Relaxed structures: Fr5HF4

Films of Fr5HF4 were cut with (100) or (110) faces. Each has the bulk's composition, and bare surfaces. Indices refer to the conventional cell of the ordered crystal (I4/m). On the cubic axes of the simpler crystal in which H and F aren't told apart, (100) is of the type {310} and (110) is of the type {210}. The in-plane lattice was held at the bulk's, and all atoms relaxed.

Fr5HF4 (I4/m), relaxed in r2SCAN+D4+SOC:
{"group": "I4/m", "cell": {"a": 9.772, "c": 6.18}, "sites": [["F", "8h", 0.1029, 0.7002, 0], ["Fr", "2a", 0, 0, 0], ["Fr", "8h", 0.104, 0.6937, 0.5], ["H", "2b", 0, 0, 0.5]]}

The (100) surface of Fr5HF4 (I4/m), 9.7 Å film, relaxed in HSE06:
20
Lattice="9.9049 0 0 0 6.2662 0 0 0 21.7334" pbc="T T F"
Fr 9.104 3.133 6.453
F 9.187 0 6.708
Fr 2.034 0 7.431
F 1.923 3.133 7.503
H 4.978 0 8.426
Fr 4.877 3.133 8.437
F 7.914 3.133 9.142
Fr 7.936 0 9.327
Fr 0.96 3.133 10.342
F 1.051 0 10.43
F 3.902 3.133 11.304
Fr 3.992 0 11.391
Fr 6.922 3.133 12.406
F 6.943 0 12.591
Fr 0.075 0 13.296
H 9.88 3.133 13.308
F 3.029 0 14.231
Fr 2.919 3.133 14.302
F 5.67 3.133 15.026
Fr 5.753 0 15.28

The (100) surface of Fr5HF4 (I4/m), 9.7 Å film, relaxed in PBEsol:
20
Lattice="9.7018 0 0 0 6.1405 0 0 0 21.7334" pbc="T T F"
Fr 8.892 3.07 6.54
F 8.977 0 6.801
Fr 1.996 0 7.511
F 1.881 3.07 7.564
H 4.897 0 8.469
Fr 4.767 3.07 8.501
F 7.74 3.07 9.2
Fr 7.77 0 9.391
F 1.054 0 10.426
Fr 0.924 3.07 10.357
F 3.797 3.07 11.308
Fr 3.927 0 11.377
Fr 6.782 3.07 12.343
F 6.813 0 12.534
Fr 0.084 0 13.232
H 9.656 3.07 13.265
F 2.97 0 14.17
Fr 2.855 3.07 14.222
F 5.576 3.07 14.932
Fr 5.661 0 15.193

The (100) surface of Fr5HF4 (I4/m), 9.7 Å film, relaxed in r2SCAN:
20
Lattice="9.8261 0 0 0 6.2136 0 0 0 21.7334" pbc="T T F"
Fr 8.984 3.107 6.502
F 9.072 0 6.747
Fr 1.997 0 7.469
F 1.896 3.107 7.531
H 4.97 0 8.393
Fr 4.831 3.107 8.462
F 7.841 3.107 9.214
Fr 7.885 0 9.4
F 1.06 0 10.417
Fr 0.944 3.107 10.351
F 3.853 3.107 11.316
Fr 3.969 0 11.382
Fr 6.854 3.107 12.334
F 6.898 0 12.52
Fr 0.082 0 13.272
H 9.769 3.107 13.341
F 3.017 0 14.202
Fr 2.916 3.107 14.265
F 5.668 3.107 14.986
Fr 5.756 0 15.231

The (100) surface of Fr5HF4 (I4/m), 9.7 Å film, relaxed in r2SCAN+D4+SOC:
20
Lattice="9.7726 0 0 0 6.181 0 0 0 21.7334" pbc="T T F"
Fr 8.916 3.09 6.511
F 9.011 0 6.762
Fr 1.987 0 7.474
F 1.876 3.09 7.542
H 4.947 0 8.392
Fr 4.801 3.09 8.461
F 7.794 3.09 9.22
Fr 7.841 0 9.414
F 1.057 0 10.422
Fr 0.934 3.09 10.358
F 3.829 3.09 11.311
Fr 3.953 0 11.375
Fr 6.817 3.09 12.319
F 6.865 0 12.513
Fr 0.085 0 13.272
H 9.712 3.09 13.341
F 3.01 0 14.191
Fr 2.899 3.09 14.259
F 5.648 3.09 14.972
Fr 5.743 0 15.222

The (110) surface of Fr5HF4 (I4/m), 13.7 Å film, relaxed in HSE06:
20
Lattice="6.2662 0 0 -3.1331 7.0038 0 0 0 25.4791" pbc="T T F"
Fr 0 1.653 6.387
F 3.133 1.595 6.653
F 0 4.016 7.995
Fr 3.133 4.1 7.989
H 0 0.11 9.04
Fr 0 6.913 9.082
Fr 0 2.825 10.733
F 3.133 2.832 10.688
F 0 5.652 12.009
Fr 3.133 5.626 12.102
Fr 3.133 1.378 13.377
F 0 1.351 13.47
Fr 0 4.179 14.746
F 3.133 4.172 14.791
Fr 0 0.091 16.397
H 0 6.894 16.439
Fr 3.133 2.904 17.49
F 0 2.988 17.484
F 3.133 5.409 18.826
Fr 0 5.351 19.092

The (110) surface of Fr5HF4 (I4/m), 13.7 Å film, relaxed in PBEsol:
20
Lattice="6.1405 0 0 -3.0703 6.8602 0 0 0 25.4791" pbc="T T F"
Fr 0 1.591 6.523
F 3.07 1.554 6.772
F 0 3.948 8.076
Fr 3.07 4.04 8.077
H 0 0.116 9.142
Fr 0 6.772 9.166
F 3.07 2.766 10.714
Fr 0 2.756 10.776
F 0 5.544 12.027
Fr 3.07 5.511 12.094
Fr 3.07 1.35 13.385
F 0 1.316 13.452
Fr 0 4.104 14.703
F 3.07 4.095 14.765
Fr 0 0.088 16.314
H 0 6.744 16.337
Fr 3.07 2.82 17.402
F 0 2.912 17.403
F 3.07 5.306 18.707
Fr 0 5.269 18.956

The (110) surface of Fr5HF4 (I4/m), 13.7 Å film, relaxed in r2SCAN:
20
Lattice="6.2136 0 0 -3.1068 6.9481 0 0 0 25.4791" pbc="T T F"
Fr 0 1.618 6.419
F 3.107 1.558 6.672
F 0 3.998 8.011
Fr 3.107 4.076 8.007
H 0 0.114 9.089
Fr 0 6.863 9.127
Fr 0 2.805 10.748
F 3.107 2.8 10.69
F 0 5.612 12.016
Fr 3.107 5.577 12.097
Fr 3.107 1.371 13.382
F 0 1.336 13.463
Fr 0 4.143 14.731
F 3.107 4.148 14.789
Fr 0 0.085 16.352
H 0 6.834 16.39
F 0 2.95 17.468
Fr 3.107 2.872 17.472
F 3.107 5.39 18.807
Fr 0 5.331 19.06

The (110) surface of Fr5HF4 (I4/m), 13.7 Å film, relaxed in r2SCAN+D4+SOC:
20
Lattice="6.181 0 0 -3.0905 6.9103 0 0 0 25.4791" pbc="T T F"
Fr 0 1.594 6.444
F 3.09 1.541 6.695
F 0 3.977 8.023
Fr 3.09 4.063 8.015
H 0 0.113 9.111
Fr 0 6.829 9.149
F 3.09 2.784 10.69
Fr 0 2.79 10.754
F 0 5.582 12.022
Fr 3.09 5.545 12.097
Fr 3.09 1.365 13.382
F 0 1.329 13.457
Fr 0 4.121 14.725
F 3.09 4.126 14.789
Fr 0 0.082 16.33
H 0 6.798 16.368
Fr 3.09 2.847 17.464
F 0 2.933 17.456
F 3.09 5.369 18.784
Fr 0 5.317 19.035
